Relaxed structures from a DFT study of an adlayer of atomic I on Sc/Si-terminated ScSi(010) (axes c < a < b)

They can include metastable forms and reference structures, such as a clean host or a free molecule. Learned potentials proposed many of the starting structures, and made any amorphous part.

A slab (ISc32Si32), relaxed in rev-vdW-DF2 with the first 32 atoms held:
65
Lattice="10.8048 0 0 -0.896 10.7675 0 0 0 22.5" pbc="T T F"
Sc 0.619 0.673 6
Sc 6.022 0.673 6
Sc 3.096 3.365 6
Sc 8.499 3.365 6
Sc 0.171 6.057 6
Sc 5.574 6.057 6
Sc 2.648 8.749 6
Sc 8.051 8.749 6
Si 3.321 0.673 6.562
Si 8.723 0.673 6.562
Si 0.395 3.365 6.562
Si 5.798 3.365 6.562
Si 2.873 6.057 6.562
Si 8.275 6.057 6.562
Si -0.053 8.749 6.562
Si 5.35 8.749 6.562
Si 4.559 2.019 8.182
Si 9.961 2.019 8.182
Si 1.634 4.711 8.182
Si 7.036 4.711 8.182
Si 4.111 7.403 8.182
Si 9.514 7.403 8.182
Si 1.186 10.095 8.182
Si 6.588 10.095 8.182
Sc 1.858 2.019 8.744
Sc 7.26 2.019 8.744
Sc 4.335 4.711 8.744
Sc 9.738 4.711 8.744
Sc 1.41 7.403 8.744
Sc 6.812 7.403 8.744
Sc 3.887 10.095 8.744
Sc 9.289 10.095 8.744
Sc 9.973 2.008 10.927
Sc 1.637 4.708 10.94
Sc 7.039 4.708 10.947
Sc 4.106 7.408 10.927
Sc 1.189 10.092 10.937
Sc 6.591 10.092 10.94
Sc 4.571 2.026 10.952
Sc 9.508 7.39 10.952
Si 1.873 2.019 11.504
Si 7.266 2.015 11.497
Si 4.336 4.711 11.497
Si 9.742 4.705 11.497
Si 1.401 7.397 11.504
Si 6.813 7.402 11.497
Si 3.892 10.104 11.504
Si 9.291 10.08 11.503
Si 8.539 3.329 13.083
Si 5.54 6.088 13.084
Si 0.631 0.662 13.157
Si 6.031 0.694 13.169
Si 3.121 3.371 13.169
Si 0.152 6.046 13.169
Si 8.047 8.724 13.169
Si 2.642 8.755 13.157
Sc 3.331 0.679 13.589
Sc 8.736 0.665 13.579
Sc 0.405 3.353 13.579
Sc 2.868 6.064 13.579
Sc -0.058 8.737 13.589
Sc 5.342 8.753 13.579
Sc 5.865 3.433 13.716
Sc 8.213 5.984 13.716
I 7.041 4.711 16.181

A slab (ISc32Si32), relaxed in rev-vdW-DF2 with the first 32 atoms held:
65
Lattice="10.8048 0 0 -0.896 10.7675 0 0 0 22.5" pbc="T T F"
Sc 0.619 0.673 6
Sc 6.022 0.673 6
Sc 3.096 3.365 6
Sc 8.499 3.365 6
Sc 0.171 6.057 6
Sc 5.574 6.057 6
Sc 2.648 8.749 6
Sc 8.051 8.749 6
Si 3.321 0.673 6.562
Si 8.723 0.673 6.562
Si 0.395 3.365 6.562
Si 5.798 3.365 6.562
Si 2.873 6.057 6.562
Si 8.275 6.057 6.562
Si -0.053 8.749 6.562
Si 5.35 8.749 6.562
Si 4.559 2.019 8.182
Si 9.961 2.019 8.182
Si 1.634 4.711 8.182
Si 7.036 4.711 8.182
Si 4.111 7.403 8.182
Si 9.514 7.403 8.182
Si 1.186 10.095 8.182
Si 6.588 10.095 8.182
Sc 1.858 2.019 8.744
Sc 7.26 2.019 8.744
Sc 4.335 4.711 8.744
Sc 9.738 4.711 8.744
Sc 1.41 7.403 8.744
Sc 6.812 7.403 8.744
Sc 3.887 10.095 8.744
Sc 9.289 10.095 8.744
Sc 4.55 2.028 10.927
Sc 1.635 4.71 10.938
Sc 7.036 4.711 10.94
Sc 9.524 7.394 10.925
Sc 1.187 10.096 10.939
Sc 6.589 10.095 10.947
Sc 9.954 2.01 10.951
Sc 4.12 7.412 10.952
Si 1.846 2.016 11.502
Si 7.257 2.021 11.495
Si 4.337 4.723 11.503
Si 9.736 4.699 11.503
Si 1.423 7.407 11.502
Si 6.816 7.402 11.496
Si 3.886 10.098 11.496
Si 9.291 10.091 11.497
Si 5.985 0.708 13.081
Si 8.088 8.715 13.081
Si 0.597 0.665 13.167
Si 8.492 3.341 13.168
Si 3.088 3.373 13.158
Si 0.18 6.05 13.156
Si 5.581 6.081 13.167
Si 2.672 8.758 13.168
Sc 3.313 0.684 13.579
Sc 0.388 3.357 13.589
Sc 5.787 3.373 13.578
Sc 8.286 6.049 13.577
Sc 2.881 6.065 13.589
Sc -0.044 8.74 13.577
Sc 8.658 0.603 13.716
Sc 5.416 8.82 13.715
I 6.594 10.097 16.178

A slab (I2Sc32Si32), relaxed in rev-vdW-DF2 with the first 32 atoms held:
66
Lattice="10.8048 0 0 -0.896 10.7675 0 0 0 22.5" pbc="T T F"
Sc 0.619 0.673 6
Sc 6.022 0.673 6
Sc 3.096 3.365 6
Sc 8.499 3.365 6
Sc 0.171 6.057 6
Sc 5.574 6.057 6
Sc 2.648 8.749 6
Sc 8.051 8.749 6
Si 3.321 0.673 6.562
Si 8.723 0.673 6.562
Si 0.395 3.365 6.562
Si 5.798 3.365 6.562
Si 2.873 6.057 6.562
Si 8.275 6.057 6.562
Si -0.053 8.749 6.562
Si 5.35 8.749 6.562
Si 4.559 2.019 8.182
Si 9.961 2.019 8.182
Si 1.634 4.711 8.182
Si 7.036 4.711 8.182
Si 4.111 7.403 8.182
Si 9.514 7.403 8.182
Si 1.186 10.095 8.182
Si 6.588 10.095 8.182
Sc 1.858 2.019 8.744
Sc 7.26 2.019 8.744
Sc 4.335 4.711 8.744
Sc 9.738 4.711 8.744
Sc 1.41 7.403 8.744
Sc 6.812 7.403 8.744
Sc 3.887 10.095 8.744
Sc 9.289 10.095 8.744
Sc 9.961 2.019 10.911
Sc 1.634 4.71 10.938
Sc 7.036 4.711 10.946
Sc 4.111 7.403 10.912
Sc 1.186 10.094 10.946
Sc 6.589 10.095 10.938
Sc 4.559 2.019 10.961
Sc 9.514 7.403 10.961
Si 1.866 2.023 11.502
Si 7.252 2.014 11.502
Si 4.331 4.702 11.503
Si 9.741 4.72 11.502
Si 1.401 7.398 11.502
Si 6.821 7.408 11.503
Si 3.892 10.104 11.502
Si 9.286 10.086 11.502
Si 0.591 0.699 13.08
Si 8.527 3.339 13.08
Si 5.545 6.083 13.079
Si 2.677 8.722 13.079
Si 6.007 0.687 13.179
Si 3.112 3.35 13.179
Si 0.156 6.07 13.179
Si 8.067 8.735 13.179
Sc 8.727 0.677 13.584
Sc 0.392 3.361 13.584
Sc 2.875 6.06 13.584
Sc 5.347 8.745 13.584
Sc 3.263 0.609 13.731
Sc 5.856 3.429 13.731
Sc 8.216 5.994 13.731
Sc 0.006 8.811 13.731
I 7.036 4.712 16.171
I 1.189 10.092 16.171

A slab (I2Sc32Si32), relaxed in rev-vdW-DF2 with the first 32 atoms held:
66
Lattice="10.8048 0 0 -0.896 10.7675 0 0 0 22.5" pbc="T T F"
Sc 0.619 0.673 6
Sc 6.022 0.673 6
Sc 3.096 3.365 6
Sc 8.499 3.365 6
Sc 0.171 6.057 6
Sc 5.574 6.057 6
Sc 2.648 8.749 6
Sc 8.051 8.749 6
Si 3.321 0.673 6.562
Si 8.723 0.673 6.562
Si 0.395 3.365 6.562
Si 5.798 3.365 6.562
Si 2.873 6.057 6.562
Si 8.275 6.057 6.562
Si -0.053 8.749 6.562
Si 5.35 8.749 6.562
Si 4.559 2.019 8.182
Si 9.961 2.019 8.182
Si 1.634 4.711 8.182
Si 7.036 4.711 8.182
Si 4.111 7.403 8.182
Si 9.514 7.403 8.182
Si 1.186 10.095 8.182
Si 6.588 10.095 8.182
Sc 1.858 2.019 8.744
Sc 7.26 2.019 8.744
Sc 4.335 4.711 8.744
Sc 9.738 4.711 8.744
Sc 1.41 7.403 8.744
Sc 6.812 7.403 8.744
Sc 3.887 10.095 8.744
Sc 9.289 10.095 8.744
Sc 9.955 2.025 10.92
Sc 7.052 4.696 10.92
Sc 4.122 7.392 10.939
Sc 1.184 10.096 10.939
Sc 4.554 2.001 10.952
Sc 1.649 4.72 10.952
Sc 9.531 7.409 10.952
Sc 6.58 10.079 10.952
Si 1.86 2.029 11.497
Si 7.251 1.999 11.511
Si 4.343 4.691 11.497
Si 9.757 4.721 11.511
Si 1.414 7.397 11.5
Si 6.833 7.396 11.497
Si 3.893 10.091 11.5
Si 9.28 10.091 11.497
Si 2.653 8.745 13.034
Si 0.572 0.716 13.068
Si 5.63 6.005 13.068
Si 5.996 0.637 13.187
Si 3.101 3.361 13.171
Si 8.504 3.36 13.155
Si 0.206 6.085 13.187
Si 8.055 8.744 13.171
Sc 8.713 0.67 13.593
Sc 5.806 3.347 13.594
Sc 0.397 3.375 13.594
Sc 8.294 6.05 13.594
Sc 3.238 0.612 13.723
Sc 2.963 6.11 13.723
Sc 5.304 8.654 13.723
Sc 0.002 8.835 13.723
I 4.212 7.312 16.156
I 1.093 10.181 16.154

A slab (I2Sc32Si32), relaxed in rev-vdW-DF2 with the first 32 atoms held:
66
Lattice="10.8048 0 0 -0.896 10.7675 0 0 0 22.5" pbc="T T F"
Sc 0.619 0.673 6
Sc 6.022 0.673 6
Sc 3.096 3.365 6
Sc 8.499 3.365 6
Sc 0.171 6.057 6
Sc 5.574 6.057 6
Sc 2.648 8.749 6
Sc 8.051 8.749 6
Si 3.321 0.673 6.562
Si 8.723 0.673 6.562
Si 0.395 3.365 6.562
Si 5.798 3.365 6.562
Si 2.873 6.057 6.562
Si 8.275 6.057 6.562
Si -0.053 8.749 6.562
Si 5.35 8.749 6.562
Si 4.559 2.019 8.182
Si 9.961 2.019 8.182
Si 1.634 4.711 8.182
Si 7.036 4.711 8.182
Si 4.111 7.403 8.182
Si 9.514 7.403 8.182
Si 1.186 10.095 8.182
Si 6.588 10.095 8.182
Sc 1.858 2.019 8.744
Sc 7.26 2.019 8.744
Sc 4.335 4.711 8.744
Sc 9.738 4.711 8.744
Sc 1.41 7.403 8.744
Sc 6.812 7.403 8.744
Sc 3.887 10.095 8.744
Sc 9.289 10.095 8.744
Sc 4.578 2.019 10.938
Sc 9.981 2.019 10.937
Sc 1.635 4.71 10.946
Sc 7.037 4.71 10.947
Sc 4.094 7.401 10.938
Sc 9.496 7.401 10.938
Sc 1.187 10.094 10.939
Sc 6.589 10.094 10.939
Si 1.873 2.019 11.503
Si 7.276 2.019 11.504
Si 4.336 4.71 11.491
Si 9.738 4.71 11.491
Si 1.397 7.401 11.503
Si 6.799 7.4 11.503
Si 3.888 10.094 11.512
Si 9.29 10.094 11.511
Si 3.159 3.338 13.089
Si 8.562 3.338 13.09
Si 0.11 6.082 13.09
Si 5.513 6.082 13.09
Si 0.636 0.688 13.167
Si 6.038 0.688 13.169
Si 2.634 8.732 13.168
Si 8.036 8.733 13.168
Sc 3.337 0.674 13.594
Sc 8.742 0.674 13.595
Sc -0.07 8.747 13.594
Sc 5.335 8.745 13.596
Sc 0.476 3.425 13.723
Sc 5.878 3.427 13.723
Sc 2.794 5.994 13.723
Sc 8.197 5.996 13.723
I 1.635 4.708 16.169
I 7.036 4.711 16.168

A slab (I2Sc32Si32), relaxed in rev-vdW-DF2 with the first 32 atoms held:
66
Lattice="10.8048 0 0 -0.896 10.7675 0 0 0 22.5" pbc="T T F"
Sc 0.619 0.673 6
Sc 6.022 0.673 6
Sc 3.096 3.365 6
Sc 8.499 3.365 6
Sc 0.171 6.057 6
Sc 5.574 6.057 6
Sc 2.648 8.749 6
Sc 8.051 8.749 6
Si 3.321 0.673 6.562
Si 8.723 0.673 6.562
Si 0.395 3.365 6.562
Si 5.798 3.365 6.562
Si 2.873 6.057 6.562
Si 8.275 6.057 6.562
Si -0.053 8.749 6.562
Si 5.35 8.749 6.562
Si 4.559 2.019 8.182
Si 9.961 2.019 8.182
Si 1.634 4.711 8.182
Si 7.036 4.711 8.182
Si 4.111 7.403 8.182
Si 9.514 7.403 8.182
Si 1.186 10.095 8.182
Si 6.588 10.095 8.182
Sc 1.858 2.019 8.744
Sc 7.26 2.019 8.744
Sc 4.335 4.711 8.744
Sc 9.738 4.711 8.744
Sc 1.41 7.403 8.744
Sc 6.812 7.403 8.744
Sc 3.887 10.095 8.744
Sc 9.289 10.095 8.744
Sc 4.548 2 10.946
Sc 9.959 2.032 10.921
Sc 1.662 4.708 10.941
Sc 7.044 4.713 10.931
Sc 4.125 7.366 10.928
Sc 6.586 10.088 10.934
Sc 9.523 7.438 10.954
Sc 1.163 10.094 10.95
Si 1.858 2.02 11.516
Si 7.252 2.014 11.527
Si 4.359 4.675 11.538
Si 9.757 4.737 11.462
Si 1.415 7.398 11.489
Si 6.826 7.403 11.522
Si 3.879 10.072 11.454
Si 9.267 10.115 11.525
Si 5.957 0.616 13.079
Si 0.555 0.717 13.104
Si 8.535 3.419 13.063
Si 2.684 8.713 13.069
Si 3.119 3.333 13.196
Si 5.597 6.021 13.183
Si 0.183 6.081 13.158
Si 8.062 8.784 13.193
Sc 0.392 3.386 13.586
Sc 2.884 6.051 13.587
Sc 8.299 6.069 13.595
Sc 5.345 8.729 13.586
Sc 3.252 0.591 13.725
Sc 8.635 0.758 13.737
Sc 5.873 3.281 13.745
Sc 0.016 8.816 13.724
I 7.26 2.035 16.151
I 1.198 10.072 16.171

A slab (I3Sc32Si32), relaxed in rev-vdW-DF2 with the first 32 atoms held:
67
Lattice="10.8048 0 0 -0.896 10.7675 0 0 0 22.5" pbc="T T F"
Sc 0.619 0.673 6
Sc 6.022 0.673 6
Sc 3.096 3.365 6
Sc 8.499 3.365 6
Sc 0.171 6.057 6
Sc 5.574 6.057 6
Sc 2.648 8.749 6
Sc 8.051 8.749 6
Si 3.321 0.673 6.562
Si 8.723 0.673 6.562
Si 0.395 3.365 6.562
Si 5.798 3.365 6.562
Si 2.873 6.057 6.562
Si 8.275 6.057 6.562
Si -0.053 8.749 6.562
Si 5.35 8.749 6.562
Si 4.559 2.019 8.182
Si 9.961 2.019 8.182
Si 1.634 4.711 8.182
Si 7.036 4.711 8.182
Si 4.111 7.403 8.182
Si 9.514 7.403 8.182
Si 1.186 10.095 8.182
Si 6.588 10.095 8.182
Sc 1.858 2.019 8.744
Sc 7.26 2.019 8.744
Sc 4.335 4.711 8.744
Sc 9.738 4.711 8.744
Sc 1.41 7.403 8.744
Sc 6.812 7.403 8.744
Sc 3.887 10.095 8.744
Sc 9.289 10.095 8.744
Sc 4.558 2.02 10.935
Sc 1.62 4.723 10.935
Sc 9.512 7.404 10.902
Sc 6.6 10.084 10.935
Sc 9.96 2.02 10.961
Sc 7.019 4.694 10.95
Sc 4.11 7.404 10.961
Sc 1.201 10.113 10.95
Si 1.843 2.02 11.502
Si 7.273 2.019 11.502
Si 4.332 4.726 11.502
Si 9.716 4.702 11.504
Si 1.418 7.425 11.504
Si 6.803 7.383 11.504
Si 3.888 10.082 11.502
Si 9.309 10.106 11.504
Si 6.037 0.659 13.024
Si 3.079 3.381 13.023
Si 0.127 6.097 13.061
Si 8.093 8.71 13.061
Si 0.627 0.698 13.187
Si 8.489 3.342 13.187
Si 5.55 6.047 13.187
Si 2.671 8.76 13.187
Sc 8.272 6.055 13.598
Sc -0.051 8.752 13.598
Sc 8.681 0.588 13.739
Sc 3.39 0.751 13.733
Sc 5.726 3.289 13.733
Sc 0.436 3.452 13.739
Sc 2.79 6.009 13.739
Sc 5.431 8.798 13.739
I 4.558 2.021 16.124
I 1.513 4.822 16.147
I 6.708 9.984 16.146

A slab (I3Sc32Si32), relaxed in rev-vdW-DF2 with the first 32 atoms held:
67
Lattice="10.8048 0 0 -0.896 10.7675 0 0 0 22.5" pbc="T T F"
Sc 0.619 0.673 6
Sc 6.022 0.673 6
Sc 3.096 3.365 6
Sc 8.499 3.365 6
Sc 0.171 6.057 6
Sc 5.574 6.057 6
Sc 2.648 8.749 6
Sc 8.051 8.749 6
Si 3.321 0.673 6.562
Si 8.723 0.673 6.562
Si 0.395 3.365 6.562
Si 5.798 3.365 6.562
Si 2.873 6.057 6.562
Si 8.275 6.057 6.562
Si -0.053 8.749 6.562
Si 5.35 8.749 6.562
Si 4.559 2.019 8.182
Si 9.961 2.019 8.182
Si 1.634 4.711 8.182
Si 7.036 4.711 8.182
Si 4.111 7.403 8.182
Si 9.514 7.403 8.182
Si 1.186 10.095 8.182
Si 6.588 10.095 8.182
Sc 1.858 2.019 8.744
Sc 7.26 2.019 8.744
Sc 4.335 4.711 8.744
Sc 9.738 4.711 8.744
Sc 1.41 7.403 8.744
Sc 6.812 7.403 8.744
Sc 3.887 10.095 8.744
Sc 9.289 10.095 8.744
Sc 4.559 2.018 10.947
Sc 9.962 2.018 10.938
Sc 1.642 4.72 10.925
Sc 7.045 4.7 10.947
Sc 4.111 7.402 10.946
Sc 9.513 7.402 10.947
Sc 1.176 10.103 10.947
Sc 6.579 10.083 10.925
Si 1.856 2.021 11.512
Si 7.263 2.016 11.512
Si 4.346 4.714 11.498
Si 9.74 4.708 11.511
Si 1.413 7.414 11.498
Si 6.811 7.39 11.498
Si 3.876 10.092 11.498
Si 9.287 10.097 11.512
Si 6.044 0.621 13.088
Si 3.075 3.417 13.088
Si 0.225 6.039 13.087
Si 5.629 6.006 13.096
Si 2.594 8.8 13.096
Si 7.998 8.765 13.087
Si 0.626 0.667 13.18
Si 8.493 3.371 13.18
Sc 8.715 0.663 13.602
Sc 0.405 3.376 13.6
Sc 3.369 0.751 13.741
Sc 5.75 3.287 13.74
Sc 2.94 6.131 13.735
Sc 8.348 6.111 13.74
Sc -0.126 8.694 13.739
Sc 5.282 8.674 13.733
I 4.557 2.02 16.164
I 4.111 7.403 16.159
I 9.513 7.401 16.165

A slab (I3Sc32Si32), relaxed in rev-vdW-DF2 with the first 32 atoms held:
67
Lattice="10.8048 0 0 -0.896 10.7675 0 0 0 22.5" pbc="T T F"
Sc 0.619 0.673 6
Sc 6.022 0.673 6
Sc 3.096 3.365 6
Sc 8.499 3.365 6
Sc 0.171 6.057 6
Sc 5.574 6.057 6
Sc 2.648 8.749 6
Sc 8.051 8.749 6
Si 3.321 0.673 6.562
Si 8.723 0.673 6.562
Si 0.395 3.365 6.562
Si 5.798 3.365 6.562
Si 2.873 6.057 6.562
Si 8.275 6.057 6.562
Si -0.053 8.749 6.562
Si 5.35 8.749 6.562
Si 4.559 2.019 8.182
Si 9.961 2.019 8.182
Si 1.634 4.711 8.182
Si 7.036 4.711 8.182
Si 4.111 7.403 8.182
Si 9.514 7.403 8.182
Si 1.186 10.095 8.182
Si 6.588 10.095 8.182
Sc 1.858 2.019 8.744
Sc 7.26 2.019 8.744
Sc 4.335 4.711 8.744
Sc 9.738 4.711 8.744
Sc 1.41 7.403 8.744
Sc 6.812 7.403 8.744
Sc 3.887 10.095 8.744
Sc 9.289 10.095 8.744
Sc 9.973 1.987 10.944
Sc 1.615 4.695 10.947
Sc 7.003 4.72 10.944
Sc 4.101 7.42 10.916
Sc 9.499 7.383 10.947
Sc 1.204 10.086 10.916
Sc 4.571 2.058 10.953
Sc 6.626 10.11 10.953
Si 1.874 2.016 11.516
Si 7.261 2.019 11.491
Si 4.296 4.734 11.525
Si 9.722 4.694 11.453
Si 1.395 7.387 11.538
Si 6.807 7.419 11.516
Si 3.916 10.126 11.469
Si 9.315 10.058 11.525
Si 8.499 3.365 13.02
Si 0.683 0.599 13.089
Si 0.095 5.974 13.093
Si 5.495 6.115 13.089
Si 2.69 8.794 13.06
Si 6.056 0.711 13.173
Si 3.086 3.391 13.195
Si 8.078 8.741 13.195
Sc 3.35 0.674 13.598
Sc 5.348 8.778 13.598
Sc 8.808 0.731 13.732
Sc 0.337 3.265 13.736
Sc 5.849 3.455 13.732
Sc 8.18 5.99 13.736
Sc 2.778 6.134 13.752
Sc 0.032 8.661 13.752
I 10.044 1.931 16.144
I 6.944 4.784 16.145
I 1.417 7.41 16.14

A slab (I3Sc32Si32), relaxed in rev-vdW-DF2 with the first 32 atoms held:
67
Lattice="10.8048 0 0 -0.896 10.7675 0 0 0 22.5" pbc="T T F"
Sc 0.619 0.673 6
Sc 6.022 0.673 6
Sc 3.096 3.365 6
Sc 8.499 3.365 6
Sc 0.171 6.057 6
Sc 5.574 6.057 6
Sc 2.648 8.749 6
Sc 8.051 8.749 6
Si 3.321 0.673 6.562
Si 8.723 0.673 6.562
Si 0.395 3.365 6.562
Si 5.798 3.365 6.562
Si 2.873 6.057 6.562
Si 8.275 6.057 6.562
Si -0.053 8.749 6.562
Si 5.35 8.749 6.562
Si 4.559 2.019 8.182
Si 9.961 2.019 8.182
Si 1.634 4.711 8.182
Si 7.036 4.711 8.182
Si 4.111 7.403 8.182
Si 9.514 7.403 8.182
Si 1.186 10.095 8.182
Si 6.588 10.095 8.182
Sc 1.858 2.019 8.744
Sc 7.26 2.019 8.744
Sc 4.335 4.711 8.744
Sc 9.738 4.711 8.744
Sc 1.41 7.403 8.744
Sc 6.812 7.403 8.744
Sc 3.887 10.095 8.744
Sc 9.289 10.095 8.744
Sc 4.556 2.015 10.934
Sc 1.631 4.685 10.933
Sc 7.041 4.736 10.933
Sc 4.115 7.405 10.934
Sc 9.538 7.401 10.95
Sc 1.189 10.048 10.94
Sc 6.587 10.14 10.94
Sc 9.938 2.02 10.95
Si 1.846 1.986 11.46
Si 7.238 2.053 11.533
Si 4.336 4.71 11.538
Si 9.738 4.71 11.512
Si 1.433 7.368 11.533
Si 6.825 7.435 11.46
Si 3.888 10.094 11.529
Si 9.29 10.094 11.482
Si 0.647 0.613 13.076
Si 3.039 3.301 13.077
Si 8.441 3.432 13.112
Si 0.23 5.988 13.112
Si 5.632 6.12 13.077
Si 8.025 8.807 13.076
Si 6.024 0.716 13.192
Si 2.647 8.704 13.192
Sc 3.309 0.647 13.6
Sc 5.363 8.773 13.6
Sc 8.778 0.754 13.733
Sc 0.337 3.268 13.733
Sc 8.334 6.152 13.734
Sc -0.107 8.667 13.733
Sc 5.716 3.455 13.752
Sc 2.955 5.966 13.752
I 4.335 4.711 16.145
I 9.971 2.001 16.162
I 9.507 7.422 16.162

A slab (I4Sc32Si32), relaxed in rev-vdW-DF2 with the first 32 atoms held:
68
Lattice="10.8048 0 0 -0.896 10.7675 0 0 0 22.5" pbc="T T F"
Sc 0.619 0.673 6
Sc 6.022 0.673 6
Sc 3.096 3.365 6
Sc 8.499 3.365 6
Sc 0.171 6.057 6
Sc 5.574 6.057 6
Sc 2.648 8.749 6
Sc 8.051 8.749 6
Si 3.321 0.673 6.562
Si 8.723 0.673 6.562
Si 0.395 3.365 6.562
Si 5.798 3.365 6.562
Si 2.873 6.057 6.562
Si 8.275 6.057 6.562
Si -0.053 8.749 6.562
Si 5.35 8.749 6.562
Si 4.559 2.019 8.182
Si 9.961 2.019 8.182
Si 1.634 4.711 8.182
Si 7.036 4.711 8.182
Si 4.111 7.403 8.182
Si 9.514 7.403 8.182
Si 1.186 10.095 8.182
Si 6.588 10.095 8.182
Sc 1.858 2.019 8.744
Sc 7.26 2.019 8.744
Sc 4.335 4.711 8.744
Sc 9.738 4.711 8.744
Sc 1.41 7.403 8.744
Sc 6.812 7.403 8.744
Sc 3.887 10.095 8.744
Sc 9.289 10.095 8.744
Sc 4.561 2.016 10.948
Sc 9.962 2.017 10.948
Sc 1.634 4.708 10.936
Sc 7.037 4.708 10.936
Sc 4.112 7.401 10.948
Sc 9.515 7.4 10.948
Sc 1.187 10.091 10.936
Sc 6.589 10.092 10.936
Si 1.859 2.017 11.505
Si 7.262 2.017 11.505
Si 4.336 4.71 11.504
Si 9.738 4.71 11.505
Si 1.411 7.401 11.505
Si 6.814 7.401 11.505
Si 3.888 10.093 11.505
Si 9.29 10.093 11.504
Si 0.663 0.632 13.095
Si 6.066 0.632 13.095
Si 3.055 3.403 13.094
Si 8.457 3.403 13.094
Si 0.215 6.016 13.095
Si 5.617 6.016 13.095
Si 2.607 8.787 13.094
Si 8.009 8.787 13.094
Sc 3.382 0.738 13.754
Sc 8.784 0.738 13.754
Sc 0.336 3.297 13.752
Sc 5.738 3.297 13.752
Sc 2.934 6.122 13.754
Sc 8.336 6.122 13.754
Sc -0.112 8.681 13.752
Sc 5.29 8.681 13.752
I 4.561 2.018 16.159
I 9.96 2.02 16.159
I 4.111 7.403 16.158
I 9.515 7.402 16.159

A slab (I4Sc32Si32), relaxed in rev-vdW-DF2 with the first 32 atoms held:
68
Lattice="10.8048 0 0 -0.896 10.7675 0 0 0 22.5" pbc="T T F"
Sc 0.619 0.673 6
Sc 6.022 0.673 6
Sc 3.096 3.365 6
Sc 8.499 3.365 6
Sc 0.171 6.057 6
Sc 5.574 6.057 6
Sc 2.648 8.749 6
Sc 8.051 8.749 6
Si 3.321 0.673 6.562
Si 8.723 0.673 6.562
Si 0.395 3.365 6.562
Si 5.798 3.365 6.562
Si 2.873 6.057 6.562
Si 8.275 6.057 6.562
Si -0.053 8.749 6.562
Si 5.35 8.749 6.562
Si 4.559 2.019 8.182
Si 9.961 2.019 8.182
Si 1.634 4.711 8.182
Si 7.036 4.711 8.182
Si 4.111 7.403 8.182
Si 9.514 7.403 8.182
Si 1.186 10.095 8.182
Si 6.588 10.095 8.182
Sc 1.858 2.019 8.744
Sc 7.26 2.019 8.744
Sc 4.335 4.711 8.744
Sc 9.738 4.711 8.744
Sc 1.41 7.403 8.744
Sc 6.812 7.403 8.744
Sc 3.887 10.095 8.744
Sc 9.289 10.095 8.744
Sc 4.571 2.032 10.95
Sc 9.97 2.014 10.95
Sc 1.622 4.72 10.939
Sc 9.504 7.393 10.915
Sc 1.202 10.112 10.949
Sc 6.598 10.083 10.939
Sc 7.019 4.692 10.962
Sc 4.105 7.411 10.95
Si 1.855 2.024 11.514
Si 7.28 2.014 11.486
Si 4.328 4.731 11.486
Si 9.719 4.697 11.504
Si 1.41 7.42 11.508
Si 6.8 7.384 11.504
Si 3.892 10.093 11.514
Si 9.307 10.096 11.508
Si 6.04 0.694 13.041
Si 3.116 3.385 13.04
Si 8.516 3.312 13.114
Si 0.114 6.086 13.066
Si 5.519 6.069 13.114
Si 8.085 8.694 13.066
Si 0.628 0.69 13.179
Si 2.665 8.759 13.18
Sc -0.056 8.745 13.614
Sc 8.692 0.582 13.745
Sc 3.378 0.737 13.736
Sc 2.784 6.018 13.745
Sc 8.217 5.994 13.745
Sc 0.453 3.444 13.756
Sc 5.424 8.813 13.756
Sc 5.794 3.362 13.892
I 1.561 4.85 16.142
I 6.734 10.033 16.142
I 4.378 1.827 16.155
I 7.213 4.902 16.194

A slab (I4Sc32Si32), relaxed in rev-vdW-DF2 with the first 32 atoms held:
68
Lattice="10.8048 0 0 -0.896 10.7675 0 0 0 22.5" pbc="T T F"
Sc 0.619 0.673 6
Sc 6.022 0.673 6
Sc 3.096 3.365 6
Sc 8.499 3.365 6
Sc 0.171 6.057 6
Sc 5.574 6.057 6
Sc 2.648 8.749 6
Sc 8.051 8.749 6
Si 3.321 0.673 6.562
Si 8.723 0.673 6.562
Si 0.395 3.365 6.562
Si 5.798 3.365 6.562
Si 2.873 6.057 6.562
Si 8.275 6.057 6.562
Si -0.053 8.749 6.562
Si 5.35 8.749 6.562
Si 4.559 2.019 8.182
Si 9.961 2.019 8.182
Si 1.634 4.711 8.182
Si 7.036 4.711 8.182
Si 4.111 7.403 8.182
Si 9.514 7.403 8.182
Si 1.186 10.095 8.182
Si 6.588 10.095 8.182
Sc 1.858 2.019 8.744
Sc 7.26 2.019 8.744
Sc 4.335 4.711 8.744
Sc 9.738 4.711 8.744
Sc 1.41 7.403 8.744
Sc 6.812 7.403 8.744
Sc 3.887 10.095 8.744
Sc 9.289 10.095 8.744
Sc 9.933 2.008 10.938
Sc 1.625 4.726 10.92
Sc 7.022 4.693 10.947
Sc 4.155 7.41 10.941
Sc 9.54 7.405 10.929
Sc 6.6 10.067 10.946
Sc 4.513 2.017 10.958
Sc 1.198 10.133 10.966
Si 1.813 2.045 11.511
Si 7.232 2 11.462
Si 4.327 4.717 11.527
Si 9.726 4.704 11.543
Si 1.445 7.431 11.47
Si 6.846 7.372 11.529
Si 3.893 10.091 11.474
Si 9.303 10.096 11.519
Si 5.987 0.671 13.036
Si 0.582 0.729 13.127
Si 8.423 3.291 13.085
Si 3.014 3.388 13.108
Si 0.22 6.119 13.065
Si 8.127 8.687 13.097
Si 2.711 8.763 13.096
Si 5.607 6.051 13.187
Sc 2.881 6.078 13.613
Sc 5.713 3.311 13.743
Sc 0.03 8.802 13.746
Sc 5.438 8.8 13.74
Sc 8.647 0.586 13.754
Sc 0.292 3.449 13.762
Sc 8.364 5.976 13.768
Sc 3.304 0.693 13.891
I 9.741 4.707 16.131
I 6.621 9.993 16.142
I 4.632 2.295 16.179
I 1.038 9.881 16.194
